Relaxed structures: amorphous Sn64In26Zn10 oxide

A learned potential made each cell by melting and quenching, and DFT then relaxed it at 0 K.

A cell of the glass, with its volume free (In10O66Sn24Zn3), relaxed in r2SCAN+rVV10:
103
Lattice="10.986 0 0 0 10.986 0 0 0 10.986" pbc="T T T"
O 4.69 3.319 0.108
O 4.063 5.822 0.1
O 2.785 8.559 0.286
O 8.038 9.227 0.407
O 6.27 0.852 0.453
O 0.851 6.3 0.815
O 10.555 9.072 0.81
Sn 1.708 1.546 0.908
O 1.947 3.587 1.016
O 7.48 3.43 1.123
Sn 5.82 4.693 1.051
Sn 4.382 7.698 1.131
O 3.581 0.955 1.382
O 10.446 2.997 1.475
In 1.248 8.189 1.61
O 6.068 6.658 1.757
O 5.293 9.486 1.783
Sn 7.474 1.587 1.914
O 8.698 6.91 1.921
O 8.994 0.27 2.001
Sn 0.58 4.752 1.98
O 0.771 0.408 2.158
Zn 9.148 8.95 2.169
O 4.68 4.46 2.701
O 3.257 7.505 2.787
Sn 10.397 1.443 3.138
Sn 4.484 10.858 3.075
O 5.874 1.429 3.164
O 2.022 5.081 3.449
Sn 7.413 6.848 3.445
O 10.372 4.856 3.546
O 7.181 4.713 3.587
O 0.594 8.314 3.578
O 8.592 2.317 3.669
O 8.585 8.557 3.933
Sn 3.812 5.904 3.972
O 2.73 10.697 4.018
O 1.022 2.287 4.219
In 5.659 3.319 4.23
O 5.651 6.968 4.392
O 10.433 0.126 4.629
Sn 8.797 4.185 4.627
Zn 2.306 8.71 4.551
O 5.195 9.92 4.793
Sn 10.218 7.755 4.949
In 0.934 4.356 5.086
O 8.733 6.282 5.11
Sn 1.386 0.594 5.416
O 4.384 4.522 5.356
O 3.342 7.264 5.551
O 5.112 2.098 5.847
O 0.563 6.473 5.757
O 10.208 3.478 5.885
Zn 9.181 0.575 6.003
Sn 5.214 8.103 6.028
O 1.544 9.617 6.09
O 7.697 4.311 6.42
O 7.242 8.099 6.396
O 7.492 10.704 6.505
In 5.449 0.201 6.6
O 9.807 8.818 6.632
O 2.141 4.381 6.737
O 2.523 1.675 6.88
Sn 3.83 3.281 6.929
O 0.06 0.58 7.073
Sn 7.841 6.267 7.128
O 8.596 1.81 7.315
O 5.811 6.304 7.344
In 2.011 6.395 7.318
O 4.699 9.43 7.439
Sn 9.304 3.607 7.691
Sn 8.106 9.308 7.823
Sn 0.367 9.556 7.754
O 9.611 5.603 7.921
O 5.241 1.663 8.525
O 3.533 7.197 8.493
O 0.813 7.738 8.546
In 1.084 1.526 8.62
O 4.194 4.358 8.639
O 1.796 10.428 8.828
In 7.326 1.528 8.883
O 8.041 7.535 8.869
O 9.731 9.978 8.986
O 7.018 10.422 9.106
O 10.653 3.115 9.163
O 7.933 3.522 9.243
O 1.619 5.164 9.238
Sn 5.101 6.199 9.183
In 3.285 9.11 9.184
In 10.918 6.211 9.668
O 2.64 2.157 9.97
O 4.44 10.49 10.161
Sn 2.943 4.245 10.33
O 6.607 5.502 10.33
O 5.483 8.007 10.369
Sn 4.528 1.439 10.461
O 0.383 0.866 10.556
O 8.664 1.364 10.651
Sn 9.255 3.344 10.763
O 9.504 5.338 10.874
In 8 6.976 10.95
Sn 6.222 9.861 10.86
Sn 9.771 10.663 10.909

A cell of the glass, with its volume free (In8O62Sn23Zn4), relaxed in r2SCAN+rVV10:
97
Lattice="10.6683 0 0 0 10.6683 0 0 0 10.6683" pbc="T T T"
O 8.79 0.926 0.24
In 5.011 3.153 0.19
Sn 7.343 6.171 0.422
In 6.925 10.629 0.403
O 9.564 6.348 0.488
Sn 4.256 8.284 0.634
O 8.441 9.029 0.638
O 0.068 2.926 0.723
In 1.036 7.698 0.985
O 8.343 4.096 1.103
O 5.805 4.974 1.108
O 5.258 9.987 1.381
O 6.429 1.859 1.457
Sn 1.782 2.066 1.513
Sn 10.236 4.751 1.598
O 3.773 2.198 1.733
O 2.594 8.959 1.686
O 1.269 5.837 1.984
O 7.369 6.892 2.29
O 4.501 7.289 2.384
Zn 7.658 2.974 2.602
Sn 5.028 0.912 2.655
O 10.546 8.333 2.679
Sn 8.478 8.553 2.691
O 1.206 0.826 2.864
O 1.309 3.434 2.964
Sn 5.666 5.803 2.976
O 9.132 10.486 3.039
O 4.266 4.386 3.466
O 9.707 4.826 3.532
Sn 2.387 5.089 3.495
In 3.255 8.547 3.632
Sn 0.299 10.04 3.734
O 6.926 4.393 3.81
O 6.978 9.64 3.798
O 8.936 2.206 3.946
O 4.214 10.384 3.911
O 6.239 1.754 4.122
Sn 10.577 3.169 4.545
O 2.783 6.717 4.545
O 8.631 7.434 4.584
Sn 7.992 0.561 4.702
O 5.805 6.601 4.828
O 1.819 9.567 4.856
Sn 8.262 5.443 5.144
Zn 6.148 8.534 5.104
O 3.704 2.09 5.164
Sn 5.462 3.347 5.198
O 1.485 4.495 5.228
O 9.752 10.175 5.548
O 0.908 1.945 5.821
O 4.286 8.613 5.764
In 3.388 10.636 5.821
O 9.648 4.192 6.003
O 4.048 4.637 6.149
Sn 4.127 6.657 6.158
O 6.918 4.445 6.275
Sn 2.602 3.149 6.423
O 0.446 7.675 6.388
Sn 9.105 8.312 6.434
O 7.631 1.184 6.532
O 7.19 8.827 6.717
In 0.37 5.604 6.78
Zn 0.17 0.515 6.972
O 8.901 6.374 7.029
O 5.286 2.816 7.189
O 4.709 0.04 7.453
O 5.516 6.603 7.647
O 2.797 6.909 7.712
O 1.965 10.091 7.658
O 1.732 4.325 7.843
Sn 6.269 1.262 8.003
O 2.515 1.949 8.043
Sn 6.146 4.656 8.095
Sn 1.22 8.287 8.187
O 9.826 9.099 8.175
In 5.902 8.576 8.401
O 10.376 1.147 8.756
O 10.064 3.903 8.991
O 0.671 6.469 8.969
O 7.086 10.327 9.032
Sn 3.313 0.342 9.054
Zn 9.512 5.814 9.086
O 6.91 2.916 9.162
Sn 1.028 2.727 9.281
O 4.561 4.584 9.321
Sn 2.725 5.499 9.282
O 7.599 5.514 9.263
O 4.032 9.179 9.497
O 4.917 1.345 9.761
Sn 9.701 10.146 9.886
In 8.733 2.814 10.109
O 0.755 9.094 10.128
O 1.912 1.099 10.41
O 6.043 7.656 10.416
O 2.278 3.872 10.455
O 2.857 6.922 10.635

A cell of the glass, with its volume free (In10O64Sn23Zn3), relaxed in r2SCAN+rVV10:
100
Lattice="10.8132 0 0 0 10.8132 0 0 0 10.8132" pbc="T T T"
O 5.706 5.586 0.075
Sn 7.92 2.786 0.169
O 2.9 4.91 0.327
O 6.478 8.801 0.287
O 9.672 1.943 0.391
O 3.663 7.575 0.414
O 9.04 6.924 0.51
O 1.555 2.496 0.715
O 9.541 10.004 0.721
Sn 2.844 1.009 0.908
Sn 4.539 4.071 1.142
O 8.872 4.345 1.163
Sn 10.734 3.511 1.28
Sn 5.391 7.296 1.346
Sn 5.673 10.523 1.253
O 6.452 3.466 1.539
Sn 2.262 6.453 1.451
Sn 8.459 8.55 1.462
O 4.543 1.114 2.146
O 0.607 5.35 2.116
O 4.732 9.004 2.338
O 4.231 5.919 2.412
O 7.091 6.871 2.38
O 7.294 10.18 2.388
O 2.101 0.169 2.591
Sn 7.645 4.789 2.633
O 0.214 2.717 3.142
O 3.798 3.571 3.056
O 1.797 7.513 3.057
O 9.593 8.11 3.138
O 9.67 0.126 3.407
O 8.398 2.977 3.476
In 7.802 1.024 3.582
In 3.092 9.298 3.625
Sn 0.029 6.502 3.713
Sn 0.691 0.875 3.895
O 9.019 5.475 4.001
In 4.049 1.827 4.222
O 6.381 4.652 4.213
Sn 4.279 5.118 4.362
O 0.804 9.758 4.557
Sn 9.43 9.4 4.729
O 6.197 1.785 4.762
Sn 9.898 3.469 4.763
O 4.447 10.671 4.788
O 5.171 6.884 4.858
O 0.537 4.818 4.957
O 2.117 1.666 5.187
In 7.175 6.456 5.15
O 7.868 10.661 5.41
O 2.942 8.598 5.525
O 10.383 1.588 5.572
O 0.241 7.224 5.571
O 8.394 7.912 5.674
O 4.571 3.528 5.766
O 2.967 5.653 5.828
Sn 5.904 0.039 6.142
Sn 6.62 3.323 6.119
O 8.637 3.501 6.307
Sn 1.177 8.864 6.374
In 4.331 7.653 6.605
O 10.082 9.612 6.638
O 6.792 5.238 6.849
Sn 1.064 5.62 6.801
O 5.997 8.959 6.806
Sn 1.027 1.672 7.038
Zn 8.681 0.553 7.267
O 6.869 1.609 7.313
Zn 3.895 4.531 7.348
O 0.427 3.605 7.361
O 1.705 10.52 7.358
O 1.725 7.421 7.673
In 8.871 8.149 7.701
O 4.715 0.396 7.876
O 10.042 6.011 8.016
Zn 9.446 4.021 8.097
O 4.692 6.331 8.197
O 10.252 1.058 8.39
O 2.334 5.064 8.392
O 2.466 1.898 8.476
O 5.313 3.743 8.456
O 8.021 9.983 8.581
O 3.951 8.788 8.666
O 7.346 7.19 8.844
Sn 3.035 10.585 8.832
Sn 6.411 5.418 8.898
In 6.173 8.989 8.933
In 5.453 1.84 9.144
O 10.358 8.519 9.153
O 7.886 3.935 9.318
In 2.991 6.96 9.337
In 1.976 3.536 9.718
Sn 10.332 10.447 9.834
Sn 10.382 6.541 9.97
O 0.079 4.496 10.247
O 1.577 10.692 10.306
O 1.296 7.142 10.646
O 4.194 10.733 10.595
O 6.708 1.168 10.706
O 4.02 2.57 10.68

A cell of the glass, with its volume free (In10O65Sn23Zn4), relaxed in r2SCAN+rVV10:
102
Lattice="10.9992 0 0 0 10.9992 0 0 0 10.9992" pbc="T T T"
In 5.038 5.837 0.171
O 4.919 1.645 0.817
O 0.574 6.629 0.824
Sn 1.69 4.572 0.866
O 10.5 9.759 1.041
O 8.003 5.073 1.105
O 2.551 2.783 1.209
In 2.465 7.729 1.218
O 8.618 7.762 1.407
O 4.619 7.438 1.471
O 10.333 1.507 1.616
O 10.861 4.31 1.696
O 6.885 10.782 1.725
Sn 9.758 6.028 1.8
O 2.287 9.829 1.884
Sn 0.75 0.148 1.983
O 5.132 4.496 1.954
Sn 4.214 2.707 2.446
O 8.182 2.657 2.454
O 2.575 5.195 2.552
Sn 7.05 4.313 2.775
Sn 9.309 9.109 2.751
O 3.66 0.857 3.204
Sn 7.183 1.084 3.194
In 10.192 3.014 3.229
O 10.586 7.463 3.191
Zn 3.781 9.91 3.234
O 2.676 7.638 3.299
Sn 4.656 6.919 3.412
O 8.96 5.114 3.462
O 6.477 6.124 3.509
O 0.818 1.453 3.598
O 5.91 2.659 3.589
O 8.804 10.96 3.609
O 10.97 9.955 3.744
O 5.072 8.745 4.051
O 3.219 3.081 4.323
Sn 1.09 8.292 4.325
Sn 2.264 4.815 4.435
O 8.288 8.435 4.399
O 6.257 0.175 4.69
O 0.377 4.197 4.681
O 2.392 9.922 4.742
Sn 2.43 1.259 4.756
In 8.049 6.386 4.924
O 4.055 5.733 5.014
O 9.33 2.195 5.089
Sn 10.085 0.325 5.207
O 7.316 4.375 5.406
O 1.491 6.535 5.371
In 6.603 9.217 5.397
Zn 5.461 4.685 5.991
O 0.831 0.754 6.15
O 6.416 7.207 6.183
O 0.482 8.894 6.219
O 9.619 6.481 6.289
O 3.45 0.657 6.411
In 5.543 1.001 6.418
Sn 0.16 5.219 6.472
Sn 8.426 3.316 6.708
Sn 2.023 10.15 6.715
O 9.114 10.287 6.701
O 2.115 4.469 6.774
O 5.138 2.954 6.857
In 3.03 6.485 6.991
O 7.622 1.574 7.111
In 9.764 8.313 7.234
O 3.266 8.578 7.29
O 6.273 10.202 7.292
O 10.14 3.879 7.471
O 4.773 5.577 7.771
O 0.978 6.553 7.937
O 7.272 4.363 8.146
Sn 6.217 6.998 8.164
O 7.944 8.085 8.256
Sn 7.912 10.99 8.342
Zn 2.151 3.809 8.571
O 1.852 10.412 8.687
Sn 5.541 3.141 8.781
O 3.563 2.726 9.208
O 6.281 1.269 9.291
Sn 3.422 9.086 9.259
O 9.726 0.25 9.409
O 4.856 7.79 9.448
O 10.364 8.399 9.352
Sn 0.43 6.524 9.816
O 8.698 2.839 9.877
O 0.962 4.472 9.936
O 6.859 6.439 10.048
Sn 7.994 4.622 10.123
O 7.365 9.958 10.076
Sn 0.254 10.067 10.065
O 9.495 6.063 10.185
In 8.324 8.032 10.349
O 1.826 8.388 10.286
O 5.95 4.059 10.449
O 4.206 10.531 10.363
In 3.11 1.368 10.69
Zn 9.716 1.765 10.907
O 2.965 5.88 10.919
Sn 6.045 0.187 10.995
O 1.225 0.583 10.969

A cell of the glass, with its volume free (In8O62Sn23Zn4), relaxed in r2SCAN+rVV10:
97
Lattice="10.7054 0 0 0 10.7054 0 0 0 10.7054" pbc="T T T"
O 3.276 1.864 0.071
Sn 2.161 3.602 0.064
O 8.948 9.338 0.129
O 6.17 0.305 0.206
Sn 8.214 4.619 0.159
O 6.603 3.222 0.316
O 0.964 7.873 0.417
O 8.526 1.405 0.469
O 6.423 7.928 0.718
Zn 10.439 1.494 0.834
O 3.648 7.46 0.904
O 3.879 4.343 0.953
O 3.247 10.192 0.984
Sn 0.129 6.11 1.067
Zn 8.367 7.72 1.179
O 9.805 4.244 1.359
In 5.272 9.689 1.492
Sn 6.902 1.637 1.661
Zn 2.255 8.67 1.71
O 1.451 2.66 1.792
O 7.106 5.417 1.761
Sn 3.018 1.355 2.043
In 5.256 6.754 2.147
O 5.003 1.062 2.441
O 9.673 7.006 2.443
O 1.314 5.231 2.514
O 7.139 10.345 2.713
O 9.985 1.751 2.834
Sn 0 3.607 3.06
O 4.71 8.683 3.193
O 2.002 0.114 3.297
O 6.834 2.889 3.297
O 9.962 9.493 3.362
O 1.959 8.01 3.462
O 3.405 2.817 3.561
O 4.554 5.483 3.567
Sn 7.329 4.893 3.733
Sn 2.777 4.72 3.869
Zn 0.026 7.704 3.917
O 6.69 6.844 3.951
Sn 0.083 0.405 4.093
O 9.232 4.515 4.189
Sn 8.051 9.49 4.233
In 5.111 2.003 4.346
Sn 3.185 9.263 4.409
O 1.105 4.001 4.723
O 8.922 0.416 5.106
O 3.973 0.289 5.251
O 8.867 8.029 5.294
O 0.704 1.606 5.48
In 5.237 6.438 5.515
O 0.621 6.78 5.53
O 6.622 4.712 5.721
O 3.415 5.272 5.776
O 1.654 9.721 5.83
In 10.33 5.05 5.914
O 4.035 8.177 5.928
O 6.197 1.895 6.053
O 6.993 9.771 6.162
Sn 2.292 0.918 6.406
O 3.427 2.673 6.556
Sn 7.908 0.961 6.701
O 8.827 2.833 6.791
In 1.293 8.022 6.996
O 8.841 5.886 7.193
Sn 8.285 7.88 7.167
In 5.164 9.385 7.226
O 6.318 7.182 7.281
Sn 2.574 4.506 7.375
O 0.645 4.007 7.455
Sn 7.588 4.372 7.563
Sn 4.984 1.956 7.669
O 3.833 0.331 7.936
O 2.224 6.425 8.003
O 10.089 8.413 8.009
O 1.296 1.175 8.13
O 6.57 0.79 8.302
Sn 10.34 2.443 8.345
O 5.821 3.619 8.282
O 9.184 0.631 8.365
O 7.384 8.87 8.78
O 1.865 8.905 8.947
O 3.342 3.661 9.01
O 8.756 3.674 9.137
O 4.527 8.646 9.102
O 4.498 6.061 9.415
Sn 6.053 7.398 9.432
O 6.906 5.519 9.525
In 2.544 0.187 9.709
Sn 2.808 7.151 9.821
Sn 7.814 10.702 9.823
Sn 10.652 9.08 9.853
O 0.431 2.773 10.125
Sn 5.114 4.281 10.124
O 1.534 5.481 10.424
O 9.224 6.389 10.555
O 0.67 0.013 10.694
